Relaxed point defects in Ba3Y2O6 (I4/mmm)

Each is one defect in a periodic cell, named by the atoms that it adds and removes. Nearby atoms may have rearranged, and its site needn't be the most stable one. Unless it was free, the lattice is the bulk crystal's, which may come from another functional.

One interstitial As atom (AsBa15O30Y10, charge -3), relaxed in r2SCAN:
56
Lattice="8.748 -4.374 0 -4.374 -8.748 0 -2.187 -2.187 -10.7375" pbc="T T T"
Ba -2.265 -6.569 -10.664
Ba 2.241 -6.579 -10.735
O -0.01 -10.951 -9.157
O -4.387 -10.885 -9.236
O 4.345 -10.935 -9.158
O 4.411 -6.614 -9.196
O 0.025 -6.532 -9.065
O 2.184 -4.371 -8.976
O 2.206 -8.746 -8.867
O -2.194 -8.738 -8.825
Y -0.007 -13.198 -8.686
O 2.212 -13.127 -8.739
Y 0.012 -8.744 -8.656
O -2.216 -4.385 -8.684
Y -0.001 -4.289 -8.653
Y 4.339 -8.83 -8.27
Y -4.343 -8.678 -8.296
Ba 6.547 -6.561 -6.859
Ba -2.133 -11.049 -6.812
Ba 2.14 -6.422 -6.816
Ba 1.652 -10.982 -6.738
Ba -1.626 -6.524 -6.708
O 4.222 -4.393 -6.579
O 0.17 -4.332 -6.552
O -4.266 -9.794 -6.461
O 0.007 -8.771 -6.549
O 4.249 -7.698 -6.438
As 4.375 -10.93 -5.52
O 1.18 -11.057 -4.283
O -2.166 -11.111 -4.177
O 6.578 -6.573 -4.179
O -1.178 -6.442 -4.249
O 2.156 -6.369 -4.183
Ba -4.342 -9.199 -4.038
Ba 4.342 -8.292 -4.023
Ba -0.001 -8.754 -3.897
Ba 4.268 -4.441 -3.941
Ba 0.112 -4.303 -3.923
Y 2.21 -10.958 -2.415
Y -2.205 -6.521 -2.385
O 2.156 -8.758 -2.054
Y 6.569 -6.557 -2.071
Y 2.112 -6.543 -2.088
Y 2.27 -2.201 -2.077
O -2.16 -8.725 -2.045
O -2.173 -4.376 -1.86
O 6.557 -4.36 -1.905
O 4.35 -6.569 -1.654
O 2.197 -4.371 -1.701
O 4.367 -10.925 -1.632
O 0.039 -2.179 -1.607
O 0.055 -10.924 -1.54
O -0.041 -6.534 -1.514
Ba 4.383 -13.05 -0.055
Ba 4.438 -8.803 -0.002
Ba -0.028 -8.709 -0.007

One interstitial As atom (AsBa15O30Y10, charge -1), loosely relaxed in r2SCAN:
56
Lattice="8.748 -4.374 0 -4.374 -8.748 0 -2.187 -2.187 -10.7375" pbc="T T T"
Ba -6.508 -10.914 -10.73
Ba 2.183 -6.583 -10.693
Ba -2.197 -6.518 -10.711
O 4.344 -10.99 -9.335
O 0.028 -11.016 -9.166
O -4.338 -10.904 -9.07
O 2.247 -8.841 -9.148
O -2.184 -4.359 -9.065
O 2.198 -4.396 -9.008
O 2.2 -13.167 -8.913
O 0.098 -6.604 -8.878
O -2.127 -8.746 -8.819
Y 0.099 -8.878 -8.681
Y 0.016 -4.343 -8.657
Y -0.004 -13.19 -8.582
O 4.37 -6.664 -8.604
Y 4.373 -8.912 -8.494
Y -4.335 -8.719 -8.508
Ba -2.211 -10.97 -6.81
Ba -1.528 -6.806 -6.788
Ba 6.658 -6.635 -6.78
Ba 2.229 -6.495 -6.802
Ba 1.951 -11.034 -6.71
O 0.102 -9.023 -6.563
O 0.053 -4.318 -6.551
O -4.422 -9.293 -6.461
O 4.216 -4.237 -6.497
O 3.429 -8.729 -6.284
As 4.84 -9.932 -5.962
O 1.921 -11.295 -4.17
O -2.044 -10.978 -4.249
O -1.378 -6.806 -4.249
O 2.121 -6.297 -4.173
O 6.443 -6.176 -4.221
Ba -4.523 -8.66 -4.029
Ba -0.017 -4.387 -3.962
Ba 0.052 -8.916 -3.918
Ba 4.278 -4.347 -3.92
Ba 4.155 -8.401 -3.623
Y -2.128 -6.556 -2.294
Y 2.164 -2.15 -2.155
Y 2.146 -10.978 -2.111
Y 2.075 -6.464 -2.068
Y 6.55 -6.473 -2.133
O -2.203 -4.323 -2.113
O 4.38 -10.889 -1.956
O 2.103 -8.726 -1.932
O -2.194 -8.717 -1.779
O -0.024 -2.143 -1.819
O -0.031 -10.923 -1.665
O 4.315 -6.511 -1.712
O 2.161 -4.314 -1.634
O -0.046 -6.496 -1.494
O 6.575 -4.34 -1.456
Ba 4.398 -8.818 -0.027
Ba -0.029 -8.743 -0.003

One interstitial As atom (AsBa15O30Y10, charge +1), loosely relaxed in r2SCAN:
56
Lattice="8.748 -4.374 0 -4.374 -8.748 0 -2.187 -2.187 -10.7375" pbc="T T T"
Ba -6.506 -10.872 -10.717
Ba 2.031 -10.903 -10.704
Ba -2.235 -10.836 -10.713
Ba 2.143 -6.565 -10.67
Ba -1.95 -6.527 -10.59
O 4.414 -10.862 -9.54
O 2.189 -4.314 -9.248
O 2.149 -13.06 -8.991
O -0.039 -10.881 -9.022
O 2.191 -8.746 -9.041
O -4.367 -10.826 -8.832
O -2.141 -8.644 -8.833
O 0.071 -6.515 -8.81
Y -4.324 -8.585 -8.689
O 4.382 -6.56 -8.716
Y -0.093 -13.062 -8.607
Y 4.367 -8.809 -8.567
O -2.13 -4.304 -8.619
Y 0.051 -8.727 -8.466
Y 0.113 -4.318 -8.46
Ba 6.611 -6.256 -7.14
Ba 2.082 -11.01 -6.751
Ba -2.134 -10.87 -6.751
Ba 2.267 -6.567 -6.766
Ba -2.268 -6.495 -6.73
O -4.433 -8.447 -6.593
O 4.156 -9.347 -6.537
O 0.751 -4.396 -6.472
O 4.277 -4.232 -6.491
O 0.206 -8.937 -6.385
As 6.309 -7.787 -4.645
O -2.08 -7.054 -4.284
O -2.319 -10.861 -4.173
O 2.117 -6.652 -4.164
O 6.885 -6.1 -4.156
O 2.081 -11.208 -4.133
Ba -4.315 -8.638 -4.021
Ba 0.402 -4.426 -3.979
Ba 3.719 -8.958 -3.95
Ba -0.1 -8.791 -3.876
Ba 4.383 -4.363 -3.912
O -2.246 -4.223 -2.99
Y -2.192 -6.5 -2.275
Y 2.168 -6.556 -2.065
Y 2.144 -2.126 -2.071
Y 2.097 -11.005 -2.027
Y 6.586 -6.475 -1.992
O -0.066 -10.929 -1.82
O 4.373 -10.822 -1.828
O 2.045 -8.759 -1.754
O 2.252 -4.351 -1.78
O -2.232 -8.657 -1.67
O 4.403 -6.61 -1.738
O -0.066 -6.367 -1.672
O 6.564 -4.385 -1.484
O -0.051 -2.234 -1.45

One interstitial As atom (AsBa15O30Y10, charge +3), loosely relaxed in r2SCAN:
56
Lattice="8.748 -4.374 0 -4.374 -8.748 0 -2.187 -2.187 -10.7375" pbc="T T T"
Ba 2.182 -15.276 -10.695
O 4.409 -10.929 -9.32
O 0.024 -10.956 -9.074
O -2.162 -8.698 -9.065
O 0.072 -6.541 -9.083
O 2.222 -4.354 -9.095
O -2.136 -4.351 -8.923
O 2.239 -13.138 -8.75
O 2.277 -8.797 -8.826
Y 0.068 -8.772 -8.731
Y -0.019 -13.158 -8.594
Y 0.093 -4.291 -8.632
O -4.325 -10.811 -8.516
Y 4.429 -8.908 -8.499
Y -4.303 -8.588 -8.522
O 4.421 -6.667 -8.479
Ba -1.663 -6.575 -7.095
Ba 6.598 -6.574 -6.894
Ba 2.144 -6.473 -6.861
Ba -2.077 -10.93 -6.81
Ba 1.784 -10.944 -6.831
O -0.026 -8.771 -6.6
O 0.122 -4.587 -6.522
O 4.185 -4.11 -6.523
O -4.103 -7.975 -6.362
O 4.722 -9.557 -6.341
As 4.589 -10.961 -5.256
O -2.527 -6.681 -4.536
O 1.579 -10.952 -4.289
O 2.437 -6.572 -4.304
O -2.411 -10.839 -4.201
O 6.538 -6.43 -4.192
Ba -0.006 -8.842 -3.966
Ba 4.323 -4.357 -3.964
Ba 0.043 -4.295 -3.926
Ba -4.466 -9.14 -3.678
Ba 4.335 -8.364 -3.729
Y -2.28 -6.586 -2.286
Y 2.133 -10.945 -2.236
Y 2.123 -6.534 -2.207
O -0.081 -6.538 -2.103
Y 2.22 -2.185 -2.081
Y 6.516 -6.564 -2.035
O -2.234 -4.406 -2.023
O 2.155 -8.74 -1.894
O 4.337 -10.94 -1.788
O 2.183 -4.368 -1.836
O -0.009 -10.925 -1.666
O 4.331 -6.588 -1.665
O -0.017 -2.185 -1.705
O -2.249 -8.719 -1.635
O 6.602 -4.372 -1.625
Ba 0.026 -4.374 -0.101
Ba 4.343 -8.801 -0.021
Ba 0.039 -8.732 -0.05
Ba 4.375 -4.374 -0.021

One interstitial As atom (AsBa15O30Y10, charge -2, atomic moments summing to 0.6 μB), loosely relaxed in r2SCAN:
56
Lattice="8.748 -4.374 0 -4.374 -8.748 0 -2.187 -2.187 -10.7375" pbc="T T T"
Ba 2.213 -10.901 -10.729
Ba -2.273 -6.594 -10.71
O -4.368 -10.959 -9.324
O 4.41 -6.558 -9.263
O 0.02 -10.956 -9.063
O -2.159 -8.762 -9.035
O 2.188 -8.712 -8.971
O 2.195 -4.374 -8.964
O -0.005 -6.53 -8.941
O -2.209 -4.362 -8.776
Y 0.028 -13.165 -8.666
O 4.375 -10.937 -8.715
O 2.223 -13.145 -8.618
Y -4.328 -8.837 -8.568
Y 0.007 -8.739 -8.637
Y 0.001 -4.329 -8.634
Y 4.343 -8.672 -8.504
Ba 6.583 -6.563 -6.886
Ba -2.056 -11.054 -6.835
Ba 2.05 -10.929 -6.831
Ba -2.04 -6.6 -6.823
Ba 2.106 -6.403 -6.835
O -4.161 -9.529 -6.602
O 4.228 -7.928 -6.563
O 4.245 -4.433 -6.551
O -0.064 -8.789 -6.547
O 0.109 -4.27 -6.532
As 4.374 -10.931 -4.63
O 1.432 -10.938 -4.361
O -1.452 -6.484 -4.346
O 6.591 -6.634 -4.231
O 2.086 -6.356 -4.19
O 2.263 -2.428 -4.188
Ba -4.294 -9.469 -4.088
Ba 4.283 -8.016 -4.07
Ba -0.016 -8.733 -3.919
Ba 0.031 -4.457 -3.937
Ba 4.358 -4.256 -3.944
Y 2.382 -10.924 -2.377
Y -2.373 -6.545 -2.352
Y 6.558 -6.56 -2.107
Y 2.095 -6.507 -2.074
Y 2.265 -2.228 -2.08
O -2.223 -8.759 -2.05
O 6.608 -4.362 -1.969
O 2.224 -8.718 -1.922
O 0.068 -10.94 -1.68
O -0.085 -6.544 -1.659
O 4.355 -6.487 -1.702
O -2.233 -4.378 -1.729
O 0.011 -2.254 -1.672
O 2.152 -4.37 -1.555
O 4.365 -10.922 -1.245
Ba 0.03 -8.749 -0.081
Ba 0.004 -0.043 -0.084
Ba 4.415 -4.335 -0.033

One interstitial As atom (AsBa15O30Y10, atomic moments summing to 0.6 μB), loosely relaxed in r2SCAN:
56
Lattice="8.748 -4.374 0 -4.374 -8.748 0 -2.187 -2.187 -10.7375" pbc="T T T"
Ba 2.265 -11.013 -10.714
Ba 2.171 -6.565 -10.713
Ba -2.224 -6.523 -10.725
O 0.062 -11.018 -9.19
O 2.297 -8.821 -9.168
O 4.38 -10.983 -9.104
O -4.333 -10.931 -9.063
O -2.183 -4.367 -9.05
O 2.208 -4.397 -8.999
O 2.219 -13.179 -8.94
O -2.095 -8.774 -8.863
O 0.116 -6.616 -8.886
Y 0.138 -8.889 -8.707
Y 0.023 -4.358 -8.657
Y 0.004 -13.182 -8.602
O 4.396 -6.646 -8.586
Y -4.313 -8.764 -8.534
Y 4.393 -8.847 -8.484
Ba -1.557 -6.864 -6.888
Ba -2.193 -10.982 -6.815
Ba 6.694 -6.586 -6.796
Ba 2.227 -6.475 -6.799
Ba 1.935 -11.085 -6.713
O 0.128 -9.015 -6.578
O -4.402 -9.173 -6.467
O 0.053 -4.329 -6.549
O 4.239 -4.211 -6.509
O 3.51 -8.778 -6.312
As 4.821 -9.971 -5.878
O -2.086 -10.977 -4.255
O -1.572 -6.744 -4.315
O 1.882 -11.272 -4.183
O 2.078 -6.315 -4.184
O 6.467 -6.243 -4.232
Ba -4.496 -8.687 -3.986
Ba -0.023 -4.381 -3.971
Ba 0.019 -8.869 -3.927
Ba 4.272 -4.351 -3.926
Ba 4.171 -8.432 -3.51
Y -2.156 -6.557 -2.286
Y 2.156 -2.155 -2.155
Y 2.127 -10.971 -2.124
Y 2.06 -6.456 -2.074
Y 6.551 -6.467 -2.133
O 4.364 -10.861 -1.979
O -2.224 -4.322 -1.996
O 2.101 -8.716 -1.939
O -2.214 -8.713 -1.799
O -0.031 -2.147 -1.803
O -0.042 -10.919 -1.674
O 4.305 -6.507 -1.741
O -0.067 -6.5 -1.55
O 2.142 -4.314 -1.617
O 6.576 -4.338 -1.471
Ba -4.317 -8.739 -0.001
Ba -0.02 -8.749 -0.015

One interstitial As atom (AsBa15O30Y10, charge +2, atomic moments summing to 0.7 μB), loosely relaxed in r2SCAN:
56
Lattice="8.748 -4.374 0 -4.374 -8.748 0 -2.187 -2.187 -10.7375" pbc="T T T"
Ba -6.515 -10.869 -10.729
Ba 2.03 -10.917 -10.67
Ba -2.229 -10.839 -10.7
Ba 2.15 -6.552 -10.655
Ba -1.961 -6.539 -10.602
O 4.411 -10.863 -9.506
O 2.166 -4.31 -9.204
O 2.133 -13.067 -8.965
O -0.05 -10.878 -9.015
O 2.18 -8.737 -9.021
O -4.396 -10.827 -8.845
O -2.158 -8.648 -8.847
O 0.048 -6.513 -8.832
Y -4.342 -8.595 -8.678
O 4.365 -6.547 -8.743
Y -0.113 -13.045 -8.588
Y 4.354 -8.797 -8.571
O -2.153 -4.292 -8.63
Y 0.037 -8.726 -8.478
Y 0.075 -4.316 -8.467
Ba 6.57 -6.264 -7.179
Ba 2.085 -10.976 -6.763
Ba -2.164 -10.871 -6.753
Ba 2.225 -6.559 -6.791
Ba -2.273 -6.539 -6.763
O -4.44 -8.454 -6.577
O 4.154 -9.235 -6.512
O 4.245 -4.213 -6.474
O 0.182 -8.895 -6.389
O 0.605 -4.388 -6.438
As -2.241 -3.559 -4.629
O -2.152 -7.045 -4.293
O -2.291 -10.888 -4.152
O 2.255 -6.628 -4.153
O 6.642 -6.2 -4.24
O 2.119 -11.125 -4.137
Ba 3.745 -8.953 -3.976
Ba -4.332 -8.655 -4.024
Ba -0.097 -8.788 -3.877
Ba 0.568 -4.494 -3.922
Ba 4.379 -4.263 -3.902
O -2.185 -4.231 -2.999
Y -2.184 -6.54 -2.27
Y 2.12 -10.978 -2.023
Y 2.227 -6.582 -2.035
Y 6.579 -6.463 -1.975
Y 2.16 -2.117 -2.044
O -0.047 -10.916 -1.817
O 4.396 -10.806 -1.813
O 2.067 -8.759 -1.759
O 2.291 -4.359 -1.778
O -2.227 -8.661 -1.663
O 4.443 -6.655 -1.69
O -0.032 -6.376 -1.738
O 6.573 -4.385 -1.566
O -0.052 -2.245 -1.501
